Relaxed surfaces of CaIrSi (P4/nmm)

Miller indices refer to the conventional cell with roughly a = 4.1 Å, c = 6.9 Å. A slab's termination, or an adsorbate's site, needn't be the most stable one. Unless it was free, the lattice is the bulk crystal's, which may come from another functional.

A (001) slab (4 Ca, 4 Ir and 4 Si atoms), relaxed in PBEsol:
12
Lattice="4.0804 0 0 0 4.0804 0 0 0 26.5865" pbc="T T F"
Ca 3.06 3.06 7.519
Si 1.02 1.02 8.521
Ir 3.06 1.02 9.811
Ir 1.02 3.06 9.811
Si 3.06 3.06 11.112
Ca 1.02 1.02 12.137
Ca 3.06 3.06 14.45
Si 1.02 1.02 15.475
Ir 3.06 1.02 16.776
Ir 1.02 3.06 16.776
Si 3.06 3.06 18.065
Ca 1.02 1.02 19.067
